Relaxed structures: Pnma NiSi(001) on R-3 SbI3(01-12)

7 cells of NiSi(001) on 2 of SbI3(01-12), with [1-30] along [20-2-1]; the film is strained by +4.9% and −3.2% in the plane and −0.9% along its normal. The learned potential PET-MAD placed the film on the substrate, for up to three pairs of terminations. DFT then relaxed up to 6 Å on each side of the interface, with the rest of the substrate held and the rest of the film rigid, and the same atoms of each slab alone.

The interface (48 I, 70 Ni, 16 Sb and 70 Si atoms), relaxed in r2SCAN+rVV10:
204
Lattice="7.4315 8.1366 0 -7.4315 8.1366 0 0 0 48" pbc="T T F"
I -4.866 9.405 6.787
I 2.566 9.405 6.787
I 1.199 5.223 6.866
I 1.199 13.36 6.866
Sb 0.169 7.597 7.809
Sb 0.169 15.734 7.809
I -1.26 2.467 8.618
I -1.26 10.604 8.618
I -2.425 6.396 8.653
I 5.007 6.396 8.653
Sb -3.541 9.168 9.438
Sb 3.89 9.168 9.438
I 2.508 3.516 10.422
I -6.258 7.474 10.409
I 1.173 7.474 10.409
I 2.508 11.653 10.422
I -1.237 4.684 12.273
I -2.512 8.666 12.304
I 4.919 8.666 12.304
I -1.237 12.82 12.273
Sb -3.716 11.266 13.188
Sb 3.716 11.266 13.188
I -4.992 5.783 14.044
I 2.44 5.783 14.044
I 1.276 1.659 14.124
I 1.276 9.795 14.124
Sb 0 4.312 14.979
Sb 0 12.449 14.979
I -2.479 2.758 15.895
I -1.203 6.912 15.864
I 6.228 6.912 15.864
I -2.479 10.894 15.895
I -4.952 8.077 17.741
I 2.479 8.077 17.741
I 1.203 3.923 17.772
I 1.203 12.059 17.772
Sb 0 6.523 18.657
Sb 0 14.66 18.657
I -1.276 9.176 19.512
I 6.156 9.176 19.512
I -2.44 5.052 19.592
I -2.44 13.189 19.592
Sb -3.716 7.706 20.448
Sb 3.716 7.706 20.448
I -4.919 10.306 21.332
I 2.512 10.306 21.332
I 1.237 6.151 21.363
I 1.237 14.288 21.363
I -1.256 3.33 22.979
I 4.889 7.324 23.123
I -1.137 11.338 23.215
I -2.393 7.427 23.31
Sb 3.853 10.282 23.935
Sb -3.325 10.014 24.165
I 2.584 12.683 24.713
I 2.922 4.638 25.802
I -1.12 14.009 26.098
Sb 0.57 3.102 26.218
I -5.547 8.138 26.248
I 1.759 8.416 26.214
I 5.425 9.428 26.574
I -1.321 5.226 26.845
I -2.121 9.674 26.9
Sb 0.992 11.763 27.689
Si -0.355 13.915 28.523
Si 1.801 9.242 28.614
Si -4.947 7.415 28.715
Si 0.761 3.381 28.864
Si 4.919 10.406 28.92
Si 3.968 4.699 29.114
Ni -1.612 4.332 29.288
Ni -3.522 9.036 29.312
Ni -0.347 10.105 29.322
Ni 1.739 5.376 29.442
Ni 5.078 6.631 29.357
Ni 2.781 11.209 29.353
Ni 0.278 15.907 29.378
Si -1.369 8.026 29.546
Ni -3.047 6.625 29.758
Ni 1.717 13.717 29.782
Ni 2.763 3.152 30.046
Ni 0.8 7.836 30.031
Ni 3.618 8.959 30.016
Ni -1.384 12.503 29.975
Ni -0.529 2.068 30.072
Si -5.752 9.34 30.305
Si -0.3 5.811 30.389
Si -3.543 4.605 30.527
Si 2.976 6.904 30.503
Si 5.832 8.291 30.532
Si -2.366 10.513 30.496
Si 0.803 11.65 30.566
Si -3.291 8.189 31.435
Si 0.975 15.186 31.428
Si -1.22 3.649 31.462
Si 5.293 5.876 31.511
Si -0.066 9.386 31.511
Si 3.047 10.543 31.537
Si 2.067 4.698 31.558
Ni 1.11 2.688 32.044
Ni -4.252 6.191 32.028
Ni -1.005 7.365 31.998
Ni -3.11 12.002 32.038
Ni 0.087 13.186 32.045
Ni 2.184 8.483 32.092
Ni 5.303 9.736 32.1
Ni -5.251 8.513 32.646
Ni -3.159 3.903 32.743
Ni 0.037 5.053 32.683
Ni 3.271 6.189 32.732
Ni 6.434 7.385 32.714
Ni -2.102 9.673 32.711
Ni 1.087 10.854 32.763
Si -0.115 1.29 33.285
Si -2.238 5.937 33.27
Si 0.938 7.086 33.298
Si 4.127 8.253 33.308
Si -4.378 10.572 33.272
Si -1.165 11.733 33.287
Si 2.003 12.906 33.316
Si 0.746 3.514 34.235
Si 3.931 4.677 34.235
Si -4.562 7.001 34.235
Si -1.377 8.164 34.235
Si 1.808 9.326 34.235
Si 4.993 10.489 34.235
Si -0.316 13.976 34.235
Ni -1.533 4.399 34.798
Ni 1.652 5.561 34.798
Ni 4.837 6.723 34.798
Ni -6.841 7.886 34.798
Ni -3.656 9.048 34.798
Ni -0.472 10.21 34.798
Ni 2.713 11.373 34.798
Ni -0.474 2.074 35.487
Ni 2.711 3.236 35.487
Ni -2.597 6.723 35.487
Ni 0.588 7.886 35.487
Ni 3.773 9.048 35.487
Ni -1.535 12.535 35.487
Ni 1.65 13.698 35.487
Si -3.5 4.676 36.05
Si -0.315 5.839 36.05
Si 2.87 7.001 36.05
Si 6.055 8.163 36.05
Si -5.623 9.326 36.05
Si -2.438 10.488 36.05
Si 0.746 11.65 36.05
Si -1.162 3.615 36.981
Si 2.023 4.778 36.981
Si 5.208 5.94 36.981
Si -6.471 7.103 36.981
Si -3.286 8.265 36.981
Si -0.101 9.427 36.981
Si 3.084 10.59 36.981
Ni 1.123 2.737 37.547
Ni -4.185 6.224 37.547
Ni -1 7.386 37.547
Ni 2.185 8.548 37.547
Ni 5.37 9.711 37.547
Ni -3.123 12.036 37.547
Ni 0.062 13.198 37.547
Ni -3.123 3.877 38.225
Ni 0.062 5.039 38.225
Ni 3.247 6.202 38.225
Ni 6.432 7.364 38.225
Ni -5.246 8.526 38.225
Ni -2.061 9.689 38.225
Ni 1.124 10.851 38.225
Si -0.071 1.257 38.734
Si -2.194 5.907 38.734
Si 0.991 7.069 38.734
Si 4.176 8.231 38.734
Si -4.317 10.556 38.734
Si -1.132 11.718 38.734
Si 2.053 12.881 38.734
Si 0.749 3.496 39.777
Si 3.934 4.658 39.777
Si -4.559 6.983 39.777
Si -1.374 8.145 39.777
Si 1.811 9.307 39.777
Si 4.995 10.47 39.777
Si -0.313 13.957 39.777
Ni -1.511 4.336 40.227
Ni 1.674 5.498 40.227
Ni 4.859 6.66 40.227
Ni -6.819 7.823 40.227
Ni -3.634 8.985 40.227
Ni -0.449 10.148 40.227
Ni 2.736 11.31 40.227
Ni -0.418 1.976 40.895
Ni 2.767 3.138 40.895
Ni -2.541 6.625 40.895
Ni 0.644 7.787 40.895
Ni 3.829 8.95 40.895
Ni -1.48 12.437 40.895
Ni 1.705 13.599 40.895
Si -3.522 4.681 41.254
Si -0.337 5.843 41.254
Si 2.848 7.006 41.254
Si 6.033 8.168 41.254
Si -5.645 9.331 41.254
Si -2.461 10.493 41.254
Si 0.724 11.655 41.254

The strained slab of Pnma NiSi(001) alone (70 Ni and 70 Si atoms), relaxed in r2SCAN+rVV10:
140
Lattice="7.4315 8.1366 0 -7.4315 8.1366 0 0 0 25.6" pbc="T T F"
Si 0.381 3.889 6.535
Si -4.894 7.346 6.494
Si 1.487 9.724 6.583
Si -0.204 13.752 6.846
Si 4.988 10.293 6.972
Si -1.381 7.945 7.132
Ni -3.549 8.978 7.12
Ni 2.877 11.345 7.144
Ni -1.758 4.26 7.173
Si 3.838 4.592 7.186
Ni 1.728 5.523 7.168
Ni 5.033 6.54 7.198
Ni -7.039 7.721 7.194
Ni -0.667 10.062 7.25
Ni 2.281 3.117 7.629
Ni -3.017 6.604 7.637
Ni -0.304 2.108 7.741
Ni 0.807 7.905 7.723
Ni 3.408 8.958 7.668
Ni 1.877 13.733 7.747
Ni -1.522 12.417 7.913
Si -0.399 5.858 8.091
Si 0.735 11.692 8.141
Si 5.874 8.293 8.208
Si -5.664 9.2 8.262
Si -2.664 10.538 8.299
Si 2.971 6.922 8.355
Si -3.545 4.622 8.468
Si -1.178 3.585 9.28
Si 1.939 4.722 9.275
Si -3.348 8.204 9.271
Si -0.075 9.347 9.314
Si 3.016 10.52 9.297
Si 0.964 15.162 9.294
Si 5.219 5.893 9.37
Ni -1.086 7.347 9.762
Ni 5.31 9.707 9.84
Ni -3.263 12.035 9.834
Ni 0.04 13.161 9.827
Ni 1.053 2.701 9.863
Ni -4.241 6.209 9.902
Ni 2.129 8.502 9.871
Ni -0.007 5.055 10.507
Ni 3.169 6.204 10.536
Ni 6.4 7.385 10.525
Ni -5.327 8.532 10.522
Ni -2.125 9.687 10.491
Ni 1.05 10.854 10.524
Ni -3.199 3.867 10.562
Si -0.171 1.292 11.108
Si -2.26 5.924 11.091
Si 0.868 7.092 11.089
Si 4.099 8.25 11.091
Si -4.424 10.573 11.1
Si -1.234 11.742 11.068
Si 1.953 12.896 11.107
Si 0.694 3.515 12.038
Si 3.878 4.677 12.038
Si -4.615 7.002 12.038
Si -1.43 8.164 12.038
Si 1.755 9.327 12.038
Si 4.94 10.489 12.038
Si -0.368 13.976 12.038
Ni -1.586 4.399 12.601
Ni 1.599 5.562 12.601
Ni 4.784 6.724 12.601
Ni -6.894 7.886 12.601
Ni -3.709 9.049 12.601
Ni -0.524 10.211 12.601
Ni 2.661 11.373 12.601
Ni -0.526 2.075 13.291
Ni 2.659 3.237 13.291
Ni -2.649 6.724 13.291
Ni 0.536 7.886 13.291
Ni 3.72 9.049 13.291
Ni -1.588 12.536 13.291
Ni 1.597 13.698 13.291
Si -3.553 4.677 13.854
Si -0.368 5.839 13.854
Si 2.817 7.002 13.854
Si 6.002 8.164 13.854
Si -5.676 9.326 13.854
Si -2.491 10.489 13.854
Si 0.694 11.651 13.854
Si -1.215 3.616 14.784
Si 1.97 4.779 14.784
Si 5.155 5.941 14.784
Si -3.338 8.266 14.784
Si -0.153 9.428 14.784
Si 3.032 10.59 14.784
Si 0.908 15.24 14.784
Ni 1.071 2.737 15.35
Ni -4.237 6.224 15.35
Ni -1.053 7.387 15.35
Ni 2.132 8.549 15.35
Ni 5.317 9.711 15.35
Ni -3.176 12.036 15.35
Ni 0.009 13.199 15.35
Ni -3.175 3.877 16.029
Ni 0.01 5.04 16.029
Ni 3.195 6.202 16.029
Ni 6.38 7.364 16.029
Ni -5.298 8.527 16.029
Ni -2.113 9.689 16.029
Ni 1.072 10.852 16.029
Si -0.123 1.258 16.538
Si -2.246 5.907 16.538
Si 0.939 7.069 16.538
Si 4.124 8.232 16.538
Si -4.37 10.557 16.538
Si -1.185 11.719 16.538
Si 2 12.881 16.538
Si 0.696 3.496 17.581
Si 3.881 4.659 17.581
Si -4.612 6.983 17.581
Si -1.427 8.146 17.581
Si 1.758 9.308 17.581
Si 4.943 10.47 17.581
Si -0.365 13.958 17.581
Ni -1.563 4.336 18.03
Ni 1.621 5.499 18.03
Ni 4.806 6.661 18.03
Ni -6.872 7.823 18.03
Ni -3.687 8.986 18.03
Ni -0.502 10.148 18.03
Ni 2.683 11.311 18.03
Ni -0.471 1.976 18.698
Ni 2.715 3.139 18.698
Ni -2.594 6.626 18.698
Ni 0.591 7.788 18.698
Ni 3.776 8.95 18.698
Ni -1.532 12.438 18.698
Ni 1.653 13.6 18.698
Si -3.575 4.682 19.058
Si -0.39 5.844 19.058
Si 2.795 7.006 19.058
Si 5.98 8.169 19.058
Si -5.698 9.331 19.058
Si -2.513 10.494 19.058
Si 0.672 11.656 19.058
